Relaxed structures from a DFT study of these cases:
- MoCl5 adsorbed on a full inhibitor layer of CF3COOH (bound by CF3COOH → C2O2F3* + ½ H2; 5.6 per nm²) on bare TiN(100)
- the reaction MoCl5 → MoCl4* + Cl* at a full inhibitor layer of CF3COOH (bound by CF3COOH → C2O2F3* + ½ H2; 5.6 per nm²) on bare TiN(100)
- the reaction [C2F3O2]* + MoCl5 → Cl* + [C2F3O2]MoCl4* at a full inhibitor layer of CF3COOH (bound by CF3COOH → C2O2F3* + ½ H2; 5.6 per nm²) on bare TiN(100)
- MoCl5 adsorbed on a full inhibitor layer of CF3COOH (bound by CF3COOH → C2O2F3* + ½ H2; 5.6 per nm²), less one molecule per cell, on bare TiN(100)
- the reaction MoCl5 → MoCl4* + Cl* at a full inhibitor layer of CF3COOH (bound by CF3COOH → C2O2F3* + ½ H2; 5.6 per nm²), less one molecule per cell, on bare TiN(100)
- the reaction [C2F3O2]* + MoCl5 → Cl* + [C2F3O2]MoCl4* at a full inhibitor layer of CF3COOH (bound by CF3COOH → C2O2F3* + ½ H2; 5.6 per nm²), less one molecule per cell, on bare TiN(100)

They can include metastable forms and reference structures, such as a clean host or a free molecule. Learned potentials proposed many of the starting structures, and made any amorphous part.

A slab (C20Cl5F30MoN80O20Ti80, net moment 1.1 μB), relaxed in r2SCAN+rVV10 with the first 80 atoms held:
236
Lattice="13.3585 0 0 0 13.3585 0 0 0 30" pbc="T T F"
N 0 0 6
N 6.679 0 6
Ti 4.676 0.668 6
Ti 11.355 0.668 6
N 2.672 1.336 6
N 9.351 1.336 6
Ti 0.668 2.004 6
Ti 7.347 2.004 6
N 5.343 2.672 6
N 12.023 2.672 6
Ti 3.34 3.34 6
Ti 10.019 3.34 6
N 1.336 4.008 6
N 8.015 4.008 6
Ti 6.011 4.676 6
Ti 12.691 4.676 6
N 4.008 5.343 6
N 10.687 5.343 6
Ti 2.004 6.011 6
Ti 8.683 6.011 6
N 0 6.679 6
N 6.679 6.679 6
Ti 4.676 7.347 6
Ti 11.355 7.347 6
N 2.672 8.015 6
N 9.351 8.015 6
Ti 0.668 8.683 6
Ti 7.347 8.683 6
N 5.343 9.351 6
N 12.023 9.351 6
Ti 3.34 10.019 6
Ti 10.019 10.019 6
N 1.336 10.687 6
N 8.015 10.687 6
Ti 6.011 11.355 6
Ti 12.691 11.355 6
N 4.008 12.023 6
N 10.687 12.023 6
Ti 2.004 12.691 6
Ti 8.683 12.691 6
Ti 0 0 8.112
Ti 6.679 0 8.112
N 4.676 0.668 8.112
N 11.355 0.668 8.112
Ti 2.672 1.336 8.112
Ti 9.351 1.336 8.112
N 0.668 2.004 8.112
N 7.347 2.004 8.112
Ti 5.343 2.672 8.112
Ti 12.023 2.672 8.112
N 3.34 3.34 8.112
N 10.019 3.34 8.112
Ti 1.336 4.008 8.112
Ti 8.015 4.008 8.112
N 6.011 4.676 8.112
N 12.691 4.676 8.112
Ti 4.008 5.343 8.112
Ti 10.687 5.343 8.112
N 2.004 6.011 8.112
N 8.683 6.011 8.112
Ti 0 6.679 8.112
Ti 6.679 6.679 8.112
N 4.676 7.347 8.112
N 11.355 7.347 8.112
Ti 2.672 8.015 8.112
Ti 9.351 8.015 8.112
N 0.668 8.683 8.112
N 7.347 8.683 8.112
Ti 5.343 9.351 8.112
Ti 12.023 9.351 8.112
N 3.34 10.019 8.112
N 10.019 10.019 8.112
Ti 1.336 10.687 8.112
Ti 8.015 10.687 8.112
N 6.011 11.355 8.112
N 12.691 11.355 8.112
Ti 4.008 12.023 8.112
Ti 10.687 12.023 8.112
N 2.004 12.691 8.112
N 8.683 12.691 8.112
Ti 4.68 0.672 10.232
Ti 11.354 0.67 10.22
Ti 0.675 2.008 10.232
Ti 7.341 2.003 10.231
Ti 3.335 3.335 10.231
Ti 10.023 3.344 10.23
Ti 6.018 4.675 10.23
Ti 12.684 4.672 10.231
Ti 2.004 6.008 10.219
Ti 8.678 6.006 10.23
Ti 4.675 7.341 10.216
Ti 11.357 7.35 10.227
N 2.67 8.016 10.244
Ti 0.66 8.685 10.225
Ti 7.352 8.681 10.216
N 5.344 9.35 10.243
Ti 3.339 10.024 10.217
Ti 10.019 10.015 10.216
N 8.014 10.688 10.244
Ti 6.006 11.358 10.217
Ti 12.7 11.354 10.226
N 10.689 12.022 10.246
Ti 2.001 12.687 10.23
Ti 8.684 12.697 10.217
N 0.001 0.001 10.255
N 6.68 0 10.262
N 2.673 1.333 10.265
N 9.35 1.34 10.252
N 5.342 2.674 10.264
N 12.025 2.671 10.262
N 1.333 4.009 10.264
N 8.017 4.005 10.264
N 4.009 5.338 10.252
N 10.685 5.347 10.265
N -0.001 6.678 10.252
N 6.679 6.679 10.26
N 9.352 8.011 10.251
N 12.021 9.354 10.262
N 1.337 10.684 10.264
N 4.006 12.027 10.253
N 4.701 0.678 12.302
N 11.334 0.658 12.286
N 0.693 2.014 12.301
N 7.324 1.991 12.301
N 3.315 3.329 12.304
N 10.043 3.351 12.303
N 6.034 4.688 12.3
N 12.666 4.667 12.301
N 2.024 6.021 12.284
N 8.657 6.001 12.3
N 4.655 7.337 12.281
N 11.374 7.364 12.298
Ti 2.685 8.004 12.34
N 0.645 8.674 12.293
N 7.367 8.693 12.282
Ti 5.341 9.361 12.34
N 3.361 10.029 12.286
N 9.997 10.009 12.284
Ti 8.019 10.677 12.341
N 5.992 11.345 12.284
N 12.714 11.363 12.296
Ti 10.674 12.031 12.343
N 1.984 12.674 12.302
N 8.704 12.701 12.283
Ti 2.672 1.331 12.383
Ti 9.353 1.339 12.358
Ti 5.341 2.675 12.383
Ti 12.024 2.661 12.379
Ti 1.332 4.022 12.383
Ti 8.019 4.004 12.382
Ti 4.005 5.34 12.358
Ti 10.687 5.35 12.382
Ti 0 6.694 12.355
Ti 6.669 6.691 12.377
Ti 9.352 8.015 12.358
Ti 12.009 9.369 12.385
Ti 1.349 10.665 12.39
Ti 4.006 12.024 12.363
Ti 0 13.346 12.359
Ti 6.69 13.345 12.38
O 2.536 8.249 14.337
O 5.476 9.082 14.334
O 7.889 10.953 14.339
O 10.825 11.771 14.343
O 13.233 0.299 14.37
O 2.879 0.989 14.417
O 9.195 1.629 14.366
O 12.224 2.313 14.403
O 5.17 3.036 14.407
O 8.187 3.644 14.406
O 1.127 4.382 14.41
O 4.163 5.051 14.365
O 10.477 5.697 14.418
O 0.122 6.396 14.365
O 6.457 7.056 14.414
O 9.473 7.713 14.362
O 11.84 9.762 14.42
O 1.516 10.253 14.428
O 3.884 12.332 14.368
O 6.905 12.977 14.418
C 12.802 1.334 14.937
C 8.672 2.616 14.941
C 4.682 4.063 14.941
C 0.55 5.364 14.939
C 9.918 6.69 14.942
C 5.945 8.078 14.928
C 1.967 9.197 14.934
C 11.395 10.819 14.932
C 7.415 11.954 14.933
C 3.437 13.355 14.946
C 11.647 11.038 16.443
C 3.691 0.032 16.472
C 13.099 1.45 16.45
C 8.563 2.519 16.48
C 4.777 4.155 16.482
C 0.245 5.261 16.453
C 9.652 6.661 16.466
C 5.907 8.187 16.47
C 1.757 8.981 16.454
C 7.432 11.84 16.476
F 0.749 2.317 16.596
F 12.594 4.394 16.598
F 8.382 6.264 16.641
F 12.958 11.23 16.608
F 4.958 0.426 16.659
F 0.451 8.851 16.686
F 7.305 2.181 16.784
F 6.034 4.488 16.799
F 4.913 8.99 16.847
F 2.369 7.872 16.863
F 7.067 8.713 16.882
F 8.414 11.031 16.873
F 6.26 11.319 16.861
F 11.006 12.122 16.88
F 0.121 0.29 16.962
F 9.387 1.596 16.959
F 3.951 5.08 16.955
F 13.216 6.425 16.952
F 9.791 7.874 16.989
F 3.546 12.176 16.995
F 2.879 0.869 17.095
F 12.038 1.887 17.12
F 4.487 2.992 17.051
F 8.844 3.682 17.054
F 1.301 4.831 17.133
F 10.455 5.823 17.1
F 5.746 7.011 17.052
F 2.219 10.016 17.148
F 7.587 13.014 17.064
F 11.268 9.99 17.163
Cl 1.059 12.026 19.466
Cl 4.672 10.439 19.64
Cl 1.881 9.115 20.493
Mo 2.817 11.232 20.605
Cl 3.74 13.356 20.568
Cl 2.596 11.287 22.816

A slab (C20Cl5F30MoN80O20Ti80, net moment 1.1 μB), relaxed in r2SCAN+rVV10 with the first 80 atoms held:
236
Lattice="13.3585 0 0 0 13.3585 0 0 0 30" pbc="T T F"
N 0 0 6
N 6.679 0 6
Ti 4.676 0.668 6
Ti 11.355 0.668 6
N 2.672 1.336 6
N 9.351 1.336 6
Ti 0.668 2.004 6
Ti 7.347 2.004 6
N 5.343 2.672 6
N 12.023 2.672 6
Ti 3.34 3.34 6
Ti 10.019 3.34 6
N 1.336 4.008 6
N 8.015 4.008 6
Ti 6.011 4.676 6
Ti 12.691 4.676 6
N 4.008 5.343 6
N 10.687 5.343 6
Ti 2.004 6.011 6
Ti 8.683 6.011 6
N 0 6.679 6
N 6.679 6.679 6
Ti 4.676 7.347 6
Ti 11.355 7.347 6
N 2.672 8.015 6
N 9.351 8.015 6
Ti 0.668 8.683 6
Ti 7.347 8.683 6
N 5.343 9.351 6
N 12.023 9.351 6
Ti 3.34 10.019 6
Ti 10.019 10.019 6
N 1.336 10.687 6
N 8.015 10.687 6
Ti 6.011 11.355 6
Ti 12.691 11.355 6
N 4.008 12.023 6
N 10.687 12.023 6
Ti 2.004 12.691 6
Ti 8.683 12.691 6
Ti 0 0 8.112
Ti 6.679 0 8.112
N 4.676 0.668 8.112
N 11.355 0.668 8.112
Ti 2.672 1.336 8.112
Ti 9.351 1.336 8.112
N 0.668 2.004 8.112
N 7.347 2.004 8.112
Ti 5.343 2.672 8.112
Ti 12.023 2.672 8.112
N 3.34 3.34 8.112
N 10.019 3.34 8.112
Ti 1.336 4.008 8.112
Ti 8.015 4.008 8.112
N 6.011 4.676 8.112
N 12.691 4.676 8.112
Ti 4.008 5.343 8.112
Ti 10.687 5.343 8.112
N 2.004 6.011 8.112
N 8.683 6.011 8.112
Ti 0 6.679 8.112
Ti 6.679 6.679 8.112
N 4.676 7.347 8.112
N 11.355 7.347 8.112
Ti 2.672 8.015 8.112
Ti 9.351 8.015 8.112
N 0.668 8.683 8.112
N 7.347 8.683 8.112
Ti 5.343 9.351 8.112
Ti 12.023 9.351 8.112
N 3.34 10.019 8.112
N 10.019 10.019 8.112
Ti 1.336 10.687 8.112
Ti 8.015 10.687 8.112
N 6.011 11.355 8.112
N 12.691 11.355 8.112
Ti 4.008 12.023 8.112
Ti 10.687 12.023 8.112
N 2.004 12.691 8.112
N 8.683 12.691 8.112
Ti 4.682 0.672 10.233
Ti 11.352 0.669 10.217
Ti 0.674 2.006 10.223
Ti 7.338 2.002 10.231
Ti 3.337 3.335 10.225
Ti 10.022 3.342 10.222
Ti 6.017 4.671 10.221
Ti 12.686 4.675 10.225
N 4.008 5.342 10.246
Ti 2.003 6.017 10.222
Ti 8.683 6.007 10.222
N 6.679 6.679 10.246
Ti 4.671 7.349 10.219
Ti 11.362 7.353 10.232
Ti 0.66 8.682 10.232
Ti 7.352 8.685 10.221
Ti 3.344 10.019 10.226
Ti 10.017 10.014 10.222
Ti 6.006 11.351 10.228
Ti 12.697 11.353 10.223
N 10.687 12.022 10.244
Ti 2.002 12.687 10.225
Ti 8.681 12.695 10.219
N 0 0.001 10.252
N 2.674 1.332 10.259
N 9.348 1.339 10.252
N 5.341 2.674 10.266
N 12.025 2.671 10.255
N 1.335 4.01 10.254
N 8.017 4.003 10.258
N 10.687 5.347 10.256
N 0 6.678 10.262
N 2.669 8.019 10.256
N 9.354 8.011 10.256
N 5.346 9.348 10.261
N 12.021 9.354 10.267
N 1.338 10.684 10.258
N 8.014 10.689 10.251
N 4.008 12.025 10.257
N 6.679 13.356 10.263
N 4.699 0.681 12.303
N 11.333 0.661 12.283
N 0.692 2.013 12.292
N 7.321 1.992 12.303
N 3.316 3.33 12.295
N 10.043 3.35 12.293
N 6.034 4.684 12.289
N 12.669 4.664 12.294
Ti 4.002 5.356 12.343
N 2.023 6.025 12.288
N 8.663 5.996 12.29
Ti 6.684 6.67 12.343
N 4.655 7.338 12.288
N 11.377 7.362 12.302
N 0.641 8.674 12.302
N 7.372 8.691 12.288
N 3.365 10.027 12.299
N 9.996 10.01 12.291
N 5.991 11.339 12.298
N 12.712 11.367 12.292
Ti 10.681 12.037 12.339
N 1.982 12.678 12.294
N 8.702 12.703 12.284
Ti 2.671 1.328 12.373
Ti 9.356 1.34 12.36
Ti 5.333 2.689 12.392
Ti 12.025 2.667 12.365
Ti 1.34 4.006 12.362
Ti 8.021 4.001 12.373
Ti 10.685 5.341 12.366
Ti 0.004 6.677 12.379
Ti 2.675 8.022 12.367
Ti 9.351 8.009 12.368
Ti 5.351 9.337 12.38
Ti 12.01 9.371 12.394
Ti 1.339 10.685 12.373
Ti 8.02 10.683 12.356
Ti 4.009 12.016 12.367
Ti -0.001 13.357 12.356
Ti 6.686 13.354 12.382
O 4.135 5.101 14.343
O 6.544 6.946 14.346
O 10.805 11.79 14.337
O 13.189 0.309 14.371
O 2.836 0.991 14.395
O 9.171 1.631 14.371
O 12.179 2.323 14.382
O 5.114 3.077 14.429
O 8.159 3.645 14.396
O 1.173 4.305 14.374
O 10.518 5.661 14.376
O 0.154 6.313 14.409
O 9.507 7.674 14.388
O 2.472 8.319 14.385
O 5.53 8.957 14.408
O 11.781 9.765 14.432
O 1.47 10.338 14.388
O 7.867 10.972 14.364
O 3.848 12.336 14.371
O 6.845 12.979 14.415
C 12.672 1.307 14.929
C 8.582 2.59 14.93
C 4.595 4.097 14.942
C 0.62 5.278 14.945
C 10.018 6.667 14.936
C 6.022 7.927 14.931
C 1.882 9.282 14.933
C 11.263 10.788 14.941
C 7.312 11.94 14.943
C 3.356 13.344 14.938
F 6.957 1.966 16.448
C 8.227 2.389 16.42
F 0.232 8.711 16.45
C 1.509 9.113 16.423
C 12.681 1.307 16.474
C 4.471 4.145 16.487
C 0.422 5.119 16.473
C 10.101 6.685 16.479
C 5.988 7.841 16.474
C 11.147 10.855 16.486
C 7.107 11.753 16.466
C 3.469 13.357 16.478
F 5.887 11.21 16.624
F 12.583 4.533 16.65
F 4.661 0.515 16.797
F 11.29 7.197 16.82
F 12.852 0.077 16.948
F 0.331 2.067 16.897
F 3.75 3.103 16.903
F 3.87 5.269 16.87
F 6.34 6.628 16.886
F 4.76 8.109 16.911
F 10.494 9.785 16.934
F 10.487 11.952 16.854
F 2.513 0.732 17.03
F 8.994 1.469 16.989
F 11.544 1.804 16.951
F 1.363 4.348 16.998
F 10.009 5.458 16.975
F 9.141 7.435 17.005
F 2.256 8.202 17.025
F 6.83 8.725 17.001
F 8.016 10.929 16.969
F 12.354 10.886 17.046
F 3.394 12.121 16.963
F 8.319 3.518 17.109
F 5.669 4.092 17.062
F 0.422 6.275 17.11
F 1.61 10.263 17.081
F 7.153 12.89 17.136
Cl 4.266 10.075 19.324
Cl 1.012 12.339 19.491
Cl 4.03 13.138 20.268
Mo 2.709 11.237 20.434
Cl 1.401 9.33 20.566
Cl 2.95 11.249 22.651

A slab (C20F30N80O20Ti80), relaxed in r2SCAN+rVV10 with the first 80 atoms held:
230
Lattice="13.3585 0 0 0 13.3585 0 0 0 25" pbc="T T F"
N 0 0 6
N 6.679 0 6
Ti 4.676 0.668 6
Ti 11.355 0.668 6
N 2.672 1.336 6
N 9.351 1.336 6
Ti 0.668 2.004 6
Ti 7.347 2.004 6
N 5.343 2.672 6
N 12.023 2.672 6
Ti 3.34 3.34 6
Ti 10.019 3.34 6
N 1.336 4.008 6
N 8.015 4.008 6
Ti 6.011 4.676 6
Ti 12.691 4.676 6
N 4.008 5.343 6
N 10.687 5.343 6
Ti 2.004 6.011 6
Ti 8.683 6.011 6
N 0 6.679 6
N 6.679 6.679 6
Ti 4.676 7.347 6
Ti 11.355 7.347 6
N 2.672 8.015 6
N 9.351 8.015 6
Ti 0.668 8.683 6
Ti 7.347 8.683 6
N 5.343 9.351 6
N 12.023 9.351 6
Ti 3.34 10.019 6
Ti 10.019 10.019 6
N 1.336 10.687 6
N 8.015 10.687 6
Ti 6.011 11.355 6
Ti 12.691 11.355 6
N 4.008 12.023 6
N 10.687 12.023 6
Ti 2.004 12.691 6
Ti 8.683 12.691 6
Ti 0 0 8.112
Ti 6.679 0 8.112
N 4.676 0.668 8.112
N 11.355 0.668 8.112
Ti 2.672 1.336 8.112
Ti 9.351 1.336 8.112
N 0.668 2.004 8.112
N 7.347 2.004 8.112
Ti 5.343 2.672 8.112
Ti 12.023 2.672 8.112
N 3.34 3.34 8.112
N 10.019 3.34 8.112
Ti 1.336 4.008 8.112
Ti 8.015 4.008 8.112
N 6.011 4.676 8.112
N 12.691 4.676 8.112
Ti 4.008 5.343 8.112
Ti 10.687 5.343 8.112
N 2.004 6.011 8.112
N 8.683 6.011 8.112
Ti 0 6.679 8.112
Ti 6.679 6.679 8.112
N 4.676 7.347 8.112
N 11.355 7.347 8.112
Ti 2.672 8.015 8.112
Ti 9.351 8.015 8.112
N 0.668 8.683 8.112
N 7.347 8.683 8.112
Ti 5.343 9.351 8.112
Ti 12.023 9.351 8.112
N 3.34 10.019 8.112
N 10.019 10.019 8.112
Ti 1.336 10.687 8.112
Ti 8.015 10.687 8.112
N 6.011 11.355 8.112
N 12.691 11.355 8.112
Ti 4.008 12.023 8.112
Ti 10.687 12.023 8.112
N 2.004 12.691 8.112
N 8.683 12.691 8.112
Ti 4.679 0.673 10.23
Ti 11.355 0.67 10.219
Ti 0.675 2.007 10.232
Ti 7.34 2.005 10.228
Ti 3.335 3.334 10.231
Ti 10.024 3.345 10.231
Ti 6.019 4.674 10.228
Ti 12.684 4.672 10.232
Ti 2.004 6.009 10.219
Ti 8.68 6.006 10.23
Ti 4.675 7.342 10.217
Ti 11.358 7.351 10.228
N 2.67 8.016 10.245
Ti 0.66 8.684 10.225
Ti 7.352 8.683 10.219
N 5.345 9.349 10.248
Ti 3.341 10.022 10.218
Ti 10.018 10.016 10.218
N 8.014 10.689 10.248
Ti 6.007 11.355 10.219
Ti 12.698 11.354 10.225
N 10.688 12.022 10.245
Ti 2.001 12.687 10.228
Ti 8.684 12.695 10.217
N 0.001 0.001 10.254
N 6.679 0 10.258
N 2.673 1.332 10.266
N 9.35 1.34 10.251
N 5.341 2.674 10.264
N 12.025 2.671 10.263
N 1.334 4.008 10.263
N 8.018 4.005 10.264
N 4.009 5.339 10.251
N 10.686 5.347 10.266
N -0.001 6.678 10.254
N 6.68 6.679 10.258
N 9.352 8.012 10.251
N 12.021 9.354 10.263
N 1.337 10.684 10.263
N 4.007 12.026 10.251
N 4.699 0.679 12.3
N 11.334 0.658 12.284
N 0.692 2.013 12.303
N 7.323 1.993 12.301
N 3.315 3.328 12.303
N 10.044 3.351 12.303
N 6.035 4.687 12.301
N 12.667 4.667 12.303
N 2.024 6.021 12.284
N 8.66 6.001 12.301
N 4.656 7.336 12.284
N 11.375 7.365 12.299
Ti 2.682 8.008 12.342
N 0.645 8.674 12.295
N 7.367 8.695 12.287
N 3.362 10.027 12.287
N 9.996 10.011 12.287
N 5.992 11.343 12.287
N 12.713 11.364 12.295
Ti 10.676 12.029 12.342
N 1.984 12.673 12.299
N 8.703 12.702 12.284
Ti 2.674 1.325 12.386
Ti 9.35 1.333 12.354
Ti 5.341 2.681 12.383
Ti 12.024 2.662 12.381
Ti 1.335 4.018 12.38
Ti 8.018 3.998 12.384
Ti 4.008 5.346 12.353
Ti 10.685 5.354 12.385
Ti 0.001 6.689 12.359
Ti 6.675 6.684 12.37
Ti 9.351 8.021 12.356
Ti 5.344 9.352 12.351
Ti 12.012 9.368 12.384
Ti 1.347 10.669 12.384
Ti 8.014 10.686 12.351
Ti 4.008 12.017 12.356
Ti -0.001 13.348 12.359
Ti 6.683 13.354 12.37
O 2.529 8.263 14.345
O 10.829 11.775 14.344
O 13.227 0.294 14.373
O 2.871 0.964 14.425
O 9.224 1.629 14.362
O 12.221 2.309 14.409
O 5.142 3.035 14.41
O 8.221 3.646 14.412
O 1.143 4.371 14.406
O 4.137 5.052 14.362
O 10.493 5.718 14.423
O 0.134 6.385 14.374
O 6.484 7.029 14.399
O 9.477 7.728 14.36
O 5.484 9.048 14.361
O 11.845 9.767 14.424
O 1.518 10.274 14.422
O 7.877 10.991 14.361
O 3.885 12.312 14.361
O 6.878 13.011 14.398
C 12.793 1.327 14.941
C 8.781 2.653 14.937
C 4.589 4.032 14.937
C 0.576 5.355 14.941
C 9.944 6.718 14.945
C 5.973 8.042 14.932
C 1.967 9.22 14.933
C 11.399 10.824 14.932
C 7.396 12.001 14.932
C 3.426 13.325 14.945
C 11.641 11.04 16.445
C 13.085 1.434 16.458
C 9.03 2.728 16.461
C 4.37 3.969 16.465
C 0.309 5.254 16.462
C 9.728 6.709 16.478
C 5.99 8.11 16.476
C 1.746 9.017 16.451
C 7.403 11.947 16.476
C 3.664 13.343 16.475
F 0.757 2.276 16.603
F 12.64 4.414 16.631
F 12.951 11.207 16.635
F 4.826 0.624 16.692
F 3.4 3.079 16.703
F 10.01 3.615 16.668
F 8.569 6.073 16.717
F 0.44 8.847 16.664
F 7.127 8.712 16.85
F 9.41 1.553 16.947
F 3.994 5.146 16.949
F 2.384 7.931 16.884
F 9.638 7.947 16.948
F 4.964 8.825 16.932
F 8.439 11.238 16.92
F 6.276 11.347 16.877
F 11.015 12.134 16.876
F 0.071 0.265 16.975
F 13.334 6.426 16.98
F 5.951 6.901 17.021
F 3.764 12.109 16.951
F 7.449 13.161 17.008
F 2.702 0.611 17.133
F 12.04 1.901 17.129
F 7.946 3.135 17.111
F 5.471 3.574 17.095
F 1.366 4.789 17.116
F 10.699 6.085 17.124
F 2.161 10.069 17.149
F 11.232 9.998 17.16

A slab (C18Cl5F27MoN80O18Ti80, net moment 2 μB), relaxed in r2SCAN+rVV10 with the first 80 atoms held:
229
Lattice="13.3585 0 0 0 13.3585 0 0 0 30" pbc="T T F"
N 0 0 6
N 6.679 0 6
Ti 4.676 0.668 6
Ti 11.355 0.668 6
N 2.672 1.336 6
N 9.351 1.336 6
Ti 0.668 2.004 6
Ti 7.347 2.004 6
N 5.343 2.672 6
N 12.023 2.672 6
Ti 3.34 3.34 6
Ti 10.019 3.34 6
N 1.336 4.008 6
N 8.015 4.008 6
Ti 6.011 4.676 6
Ti 12.691 4.676 6
N 4.008 5.343 6
N 10.687 5.343 6
Ti 2.004 6.011 6
Ti 8.683 6.011 6
N 0 6.679 6
N 6.679 6.679 6
Ti 4.676 7.347 6
Ti 11.355 7.347 6
N 2.672 8.015 6
N 9.351 8.015 6
Ti 0.668 8.683 6
Ti 7.347 8.683 6
N 5.343 9.351 6
N 12.023 9.351 6
Ti 3.34 10.019 6
Ti 10.019 10.019 6
N 1.336 10.687 6
N 8.015 10.687 6
Ti 6.011 11.355 6
Ti 12.691 11.355 6
N 4.008 12.023 6
N 10.687 12.023 6
Ti 2.004 12.691 6
Ti 8.683 12.691 6
Ti 0 0 8.112
Ti 6.679 0 8.112
N 4.676 0.668 8.112
N 11.355 0.668 8.112
Ti 2.672 1.336 8.112
Ti 9.351 1.336 8.112
N 0.668 2.004 8.112
N 7.347 2.004 8.112
Ti 5.343 2.672 8.112
Ti 12.023 2.672 8.112
N 3.34 3.34 8.112
N 10.019 3.34 8.112
Ti 1.336 4.008 8.112
Ti 8.015 4.008 8.112
N 6.011 4.676 8.112
N 12.691 4.676 8.112
Ti 4.008 5.343 8.112
Ti 10.687 5.343 8.112
N 2.004 6.011 8.112
N 8.683 6.011 8.112
Ti 0 6.679 8.112
Ti 6.679 6.679 8.112
N 4.676 7.347 8.112
N 11.355 7.347 8.112
Ti 2.672 8.015 8.112
Ti 9.351 8.015 8.112
N 0.668 8.683 8.112
N 7.347 8.683 8.112
Ti 5.343 9.351 8.112
Ti 12.023 9.351 8.112
N 3.34 10.019 8.112
N 10.019 10.019 8.112
Ti 1.336 10.687 8.112
Ti 8.015 10.687 8.112
N 6.011 11.355 8.112
N 12.691 11.355 8.112
Ti 4.008 12.023 8.112
Ti 10.687 12.023 8.112
N 2.004 12.691 8.112
N 8.683 12.691 8.112
Ti 4.679 0.664 10.212
Ti 11.346 0.669 10.229
Ti 0.669 2.004 10.232
Ti 7.352 1.998 10.213
N 5.343 2.671 10.235
Ti 3.333 3.338 10.231
Ti 10.03 3.352 10.23
N 8.016 4.008 10.24
Ti 6.01 4.682 10.213
Ti 8.685 6.013 10.214
N 6.675 6.684 10.248
Ti 4.659 7.341 10.235
Ti 11.371 7.34 10.23
N 9.353 8.018 10.233
Ti 0.668 8.661 10.234
Ti 7.341 8.691 10.211
Ti 3.343 10.011 10.224
Ti 10.014 10.024 10.214
N 1.335 10.681 10.247
Ti 6.011 11.35 10.217
Ti 12.692 11.36 10.219
N 4.006 12.018 10.243
Ti 1.999 12.693 10.215
Ti 8.691 12.697 10.226
N 13.354 0.004 10.257
N 2.673 1.332 10.261
N 9.352 1.344 10.267
N 12.024 2.678 10.256
N 1.335 4.008 10.263
Ti 12.692 4.688 10.251
N 4.003 5.34 10.273
N 10.688 5.35 10.276
Ti 2.002 6.012 10.257
N 0.005 6.673 10.279
N 2.669 8.012 10.275
N 5.341 9.346 10.257
N 12.024 9.351 10.253
N 8.014 10.694 10.254
N 10.688 12.024 10.257
N 6.682 13.355 10.251
N 4.7 0.666 12.282
N 11.326 0.658 12.29
N 0.686 1.997 12.29
N 7.33 1.992 12.274
Ti 5.343 2.653 12.323
N 3.336 3.316 12.29
N 10.035 3.367 12.299
Ti 1.349 3.988 12.342
Ti 8.006 4.02 12.332
N 6.036 4.685 12.27
N 8.656 6.012 12.277
N 4.652 7.333 12.308
N 11.368 7.361 12.298
Ti 9.329 8.043 12.317
N 0.65 8.673 12.294
N 7.363 8.703 12.276
N 3.361 10.029 12.285
N 9.996 10.02 12.274
Ti 1.319 10.704 12.341
N 5.994 11.34 12.29
N 12.71 11.368 12.283
Ti 4.013 12.001 12.339
N 1.98 12.679 12.286
N 8.708 12.711 12.3
Ti 13.356 0.019 12.369
Ti 2.686 1.302 12.379
Ti 9.336 1.353 12.39
Ti 12.012 2.689 12.357
N 12.68 4.67 12.356
Ti 4.019 5.329 12.402
Ti 10.667 5.384 12.415
N 2.025 6.004 12.366
Ti 6.682 6.68 12.351
Ti 2.665 8.03 12.409
Ti 5.356 9.341 12.373
Ti 12.022 9.335 12.352
Ti 8.008 10.701 12.368
Ti 10.692 12.018 12.37
Ti 6.677 13.355 12.359
Ti 0.015 6.651 12.471
O 12.094 2.341 14.343
O 5.273 2.906 14.304
O 8.124 3.788 14.33
O 9.423 7.862 14.288
O 1.451 10.461 14.333
O 13.179 0.366 14.41
O 2.927 0.91 14.405
O 9.171 1.798 14.436
O 4.369 4.963 14.434
O 6.57 6.994 14.363
O 2.573 8.514 14.444
O 5.57 9.011 14.394
O 11.892 9.659 14.353
O 7.909 11.065 14.4
O 10.924 11.691 14.393
O 3.908 12.244 14.353
O 6.878 13.068 14.376
O 10.386 5.84 14.49
C 12.636 1.37 14.924
C 8.724 2.861 14.93
Cl 1.524 3.578 14.898
C 4.926 3.948 14.912
Cl 0.079 6.574 14.853
C 9.94 6.918 14.941
C 6.101 8.01 14.932
C 2.074 9.55 14.937
C 11.49 10.703 14.92
C 7.497 12.125 14.931
C 3.491 13.279 14.929
C 3.777 0.018 16.446
C 9.026 3.158 16.419
C 5.229 3.909 16.425
C 10.082 7.273 16.445
C 11.753 10.788 16.443
C 7.898 12.366 16.407
F 9.134 12.89 16.392
C 12.569 1.455 16.464
F 10.322 3.486 16.496
C 6.166 8.012 16.478
C 2.266 9.806 16.454
F 4.633 1.024 16.636
F 6.151 2.985 16.689
F 11.344 7.649 16.657
F 9.311 8.317 16.749
F 12.282 11.973 16.739
F 12.652 2.753 16.843
F 3.562 9.727 16.752
F 12.606 9.851 16.832
F 1.831 11.026 16.773
F 11.389 1.008 16.886
F 8.326 4.193 16.861
Mo 0.956 4.791 16.851
F 5.66 5.084 16.86
F 7.093 7.17 16.92
F 6.43 9.232 16.932
F 4.336 12.263 16.908
F 4.988 7.624 16.968
F 7.079 13.229 16.997
F 2.669 0.272 17.134
F 0.183 0.79 17.051
F 4.121 3.585 17.089
Cl 2.593 6.239 17.138
F 10.614 10.648 17.121
F 7.927 11.244 17.11
F 8.798 2.109 17.2
F 9.779 6.264 17.247
F 1.603 8.92 17.189
Cl 12.559 5.467 18.049
Cl 1.68 3.343 18.434
